Relaxed surfaces of Fe4AlGe (P3m1)

Miller indices refer to the conventional cell with roughly a = 4.1 Å, c = 5.0 Å. A slab's termination, or an adsorbate's site, needn't be the most stable one. Unless it was free, the lattice is the bulk crystal's, which may come from another functional.

A (11-20) slab with C added as an adsorbate (10 Al, 1 C, 40 Fe and 10 Ge atoms, net moment 100.7 μB), relaxed in r2SCAN with the first 36 atoms held:
61
Lattice="5.0717 7.0912 0 -5.0717 7.0912 0 0 0 22.3282" pbc="T T F"
Al 1.296 2.172 5.458
Ge -1.269 4.915 5.478
Al 1.296 9.263 5.458
Ge -1.269 12.006 5.478
Fe -1.242 2.463 5.828
Fe 1.27 4.683 5.813
Fe -1.242 9.554 5.828
Fe 1.27 11.774 5.813
Fe -2.528 7.071 6.027
Fe 0.01 7.073 6.002
Fe 2.544 7.071 6.027
Fe 0.01 14.165 6.002
Fe 2.526 3.543 7.658
Fe 2.526 10.634 7.658
Fe 0.016 3.543 7.809
Fe -1.137 5.821 7.831
Fe 3.934 5.821 7.831
Fe -3.941 8.351 7.788
Fe 1.131 8.351 7.788
Fe 0.016 10.634 7.809
Ge -1.384 8.293 7.945
Ge 3.688 8.293 7.945
Al -3.692 5.88 7.963
Al 1.38 5.88 7.963
Fe -0.83 2.408 9.914
Al 1.653 2.43 9.914
Ge -1.78 4.644 9.914
Ge 3.292 4.644 9.914
Fe 0.71 4.693 9.914
Fe -5.016 7.139 9.914
Fe -2.478 7.089 9.914
Fe 0.056 7.139 9.914
Fe 2.594 7.089 9.914
Fe -0.83 9.5 9.914
Al 1.653 9.521 9.914
Fe 0.71 11.784 9.914
Al -3.611 5.823 11.858
Al 1.414 5.838 11.882
Ge -1.457 8.319 11.919
Ge 3.659 8.286 11.914
Fe 0.106 10.61 11.949
Fe 0.114 3.496 11.999
Fe 4.027 5.814 11.954
Fe -1.068 5.876 12.027
Fe -3.974 8.263 11.979
Fe 1.06 8.306 12.038
Fe -2.443 3.521 12.161
Fe -2.44 10.632 12.23
Fe 2.644 6.902 13.738
Fe -4.957 7.006 13.82
Fe -2.496 6.68 13.92
Fe 0.049 7.112 13.944
Fe 1.322 4.59 14.044
Fe 1.243 11.625 14.002
Fe -0.747 2.296 14.067
Fe -0.623 9.644 14.097
Ge -1.18 4.665 14.289
Al -3.301 9.128 14.258
Al 1.785 9.15 14.358
Ge -1.202 11.978 14.387
C -1.537 8.12 14.562

A (11-20) slab with C added as an adsorbate (10 Al, 1 C, 40 Fe and 10 Ge atoms, net moment 99.9 μB), relaxed in r2SCAN with the first 36 atoms held:
61
Lattice="5.0717 7.0912 0 -5.0717 7.0912 0 0 0 22.3282" pbc="T T F"
Al 1.296 2.172 5.458
Ge -1.269 4.915 5.478
Al 1.296 9.263 5.458
Ge -1.269 12.006 5.478
Fe -1.242 2.463 5.828
Fe 1.27 4.683 5.813
Fe -1.242 9.554 5.828
Fe 1.27 11.774 5.813
Fe -2.528 7.071 6.027
Fe 0.01 7.073 6.002
Fe 2.544 7.071 6.027
Fe 0.01 14.165 6.002
Fe 2.526 3.543 7.658
Fe 2.526 10.634 7.658
Fe 0.016 3.543 7.809
Fe -1.137 5.821 7.831
Fe 3.934 5.821 7.831
Fe -3.941 8.351 7.788
Fe 1.131 8.351 7.788
Fe 0.016 10.634 7.809
Ge -1.384 8.293 7.945
Ge 3.688 8.293 7.945
Al -3.692 5.88 7.963
Al 1.38 5.88 7.963
Fe -0.83 2.408 9.914
Al 1.653 2.43 9.914
Ge -1.78 4.644 9.914
Ge 3.292 4.644 9.914
Fe 0.71 4.693 9.914
Fe -5.016 7.139 9.914
Fe -2.478 7.089 9.914
Fe 0.056 7.139 9.914
Fe 2.594 7.089 9.914
Fe -0.83 9.5 9.914
Al 1.653 9.521 9.914
Fe 0.71 11.784 9.914
Al -3.681 5.857 11.891
Al 1.397 5.887 11.859
Ge -1.387 8.297 11.877
Ge 3.676 8.295 11.879
Fe 0.014 3.544 12.005
Fe -1.114 5.827 11.97
Fe 3.946 5.822 11.987
Fe -3.951 8.33 12.046
Fe 1.128 8.347 12.05
Fe 0.016 10.626 12.017
Fe 2.53 3.558 12.15
Fe 2.522 10.641 12.179
Fe -2.489 7.148 13.823
Fe 0.004 7.069 13.825
Fe 2.522 7.081 13.837
Fe 5.01 7.121 13.842
Fe -1.261 2.447 14.001
Fe 1.268 4.689 14.003
Fe -1.266 9.566 13.994
Fe 1.256 11.764 14.095
Al 1.275 2.213 14.335
Ge -1.226 4.865 14.268
Ge -1.32 11.972 14.295
Al 1.266 9.261 14.385
C -3.786 6.393 14.815

A (11-20) slab with O added as an adsorbate (10 Al, 40 Fe, 10 Ge and 1 O atoms, net moment 102.8 μB), relaxed in r2SCAN with the first 36 atoms held:
61
Lattice="5.0717 7.0912 0 -5.0717 7.0912 0 0 0 22.3282" pbc="T T F"
Al 1.296 2.172 5.458
Ge -1.269 4.915 5.478
Al 1.296 9.263 5.458
Ge -1.269 12.006 5.478
Fe -1.242 2.463 5.828
Fe 1.27 4.683 5.813
Fe -1.242 9.554 5.828
Fe 1.27 11.774 5.813
Fe -2.528 7.071 6.027
Fe 0.01 7.073 6.002
Fe 2.544 7.071 6.027
Fe 0.01 14.165 6.002
Fe 2.526 3.543 7.658
Fe 2.526 10.634 7.658
Fe 0.016 3.543 7.809
Fe -1.137 5.821 7.831
Fe 3.934 5.821 7.831
Fe -3.941 8.351 7.788
Fe 1.131 8.351 7.788
Fe 0.016 10.634 7.809
Ge -1.384 8.293 7.945
Ge 3.688 8.293 7.945
Al -3.692 5.88 7.963
Al 1.38 5.88 7.963
Fe -0.83 2.408 9.914
Al 1.653 2.43 9.914
Ge -1.78 4.644 9.914
Ge 3.292 4.644 9.914
Fe 0.71 4.693 9.914
Fe -5.016 7.139 9.914
Fe -2.478 7.089 9.914
Fe 0.056 7.139 9.914
Fe 2.594 7.089 9.914
Fe -0.83 9.5 9.914
Al 1.653 9.521 9.914
Fe 0.71 11.784 9.914
Al 1.395 5.863 11.836
Al -3.711 5.865 11.883
Ge -1.329 8.277 11.869
Ge 3.758 8.31 11.904
Fe 0.027 3.534 12.049
Fe -1.117 5.812 11.99
Fe 3.933 5.832 12.027
Fe 1.17 8.318 12.036
Fe 0.029 10.617 12.022
Fe -3.858 8.353 12.069
Fe -2.533 10.61 12.151
Fe 2.55 10.615 12.182
Fe -2.47 7.028 13.724
Fe 2.564 7.061 13.748
Fe 0.029 7.062 13.84
Fe 1.341 4.722 13.969
Fe -5.001 7.065 13.986
Fe -1.241 9.53 13.986
Fe 1.328 11.716 14.031
Fe -1.337 2.428 14.144
Ge -1.221 4.9 14.35
Ge -1.224 11.951 14.336
Al 1.381 2.235 14.427
Al 1.246 9.242 14.375
O -0.019 1.473 15.202

A (11-20) slab (10 Al, 40 Fe and 10 Ge atoms, net moment 102.4 μB), relaxed in r2SCAN with the first 36 atoms held:
60
Lattice="5.0717 7.0912 0 -5.0717 7.0912 0 0 0 22.3282" pbc="T T F"
Al 1.296 2.172 5.458
Ge -1.269 4.915 5.478
Al 1.296 9.263 5.458
Ge -1.269 12.006 5.478
Fe -1.242 2.463 5.828
Fe 1.27 4.683 5.813
Fe -1.242 9.554 5.828
Fe 1.27 11.774 5.813
Fe -2.528 7.071 6.027
Fe 0.01 7.073 6.002
Fe 2.544 7.071 6.027
Fe 0.01 14.165 6.002
Fe 2.526 3.543 7.658
Fe 2.526 10.634 7.658
Fe 0.016 3.543 7.809
Fe -1.137 5.821 7.831
Fe 3.934 5.821 7.831
Fe -3.941 8.351 7.788
Fe 1.131 8.351 7.788
Fe 0.016 10.634 7.809
Ge -1.384 8.293 7.945
Ge 3.688 8.293 7.945
Al -3.692 5.88 7.963
Al 1.38 5.88 7.963
Fe -0.83 2.408 9.914
Al 1.653 2.43 9.914
Ge -1.78 4.644 9.914
Ge 3.292 4.644 9.914
Fe 0.71 4.693 9.914
Fe -5.016 7.139 9.914
Fe -2.478 7.089 9.914
Fe 0.056 7.139 9.914
Fe 2.594 7.089 9.914
Fe -0.83 9.5 9.914
Al 1.653 9.521 9.914
Fe 0.71 11.784 9.914
Al -3.692 5.876 11.868
Al 1.38 5.876 11.868
Ge -1.37 8.286 11.884
Ge 3.703 8.287 11.884
Fe 0.023 3.537 12.022
Fe -1.137 5.813 12.004
Fe 3.935 5.813 12.005
Fe -3.924 8.348 12.047
Fe 1.146 8.347 12.046
Fe 0.023 10.628 12.023
Fe -2.538 10.629 12.17
Fe 2.534 10.628 12.17
Fe -5.054 7.068 13.831
Fe -2.518 7.068 13.806
Fe 0.018 7.068 13.831
Fe 2.553 7.068 13.805
Fe -1.24 2.455 14.005
Fe 1.285 4.681 14.022
Fe -1.241 9.545 14.004
Fe 1.284 11.77 14.021
Al 1.299 2.167 14.38
Ge -1.257 4.907 14.36
Al 1.3 9.258 14.38
Ge -1.256 11.998 14.36
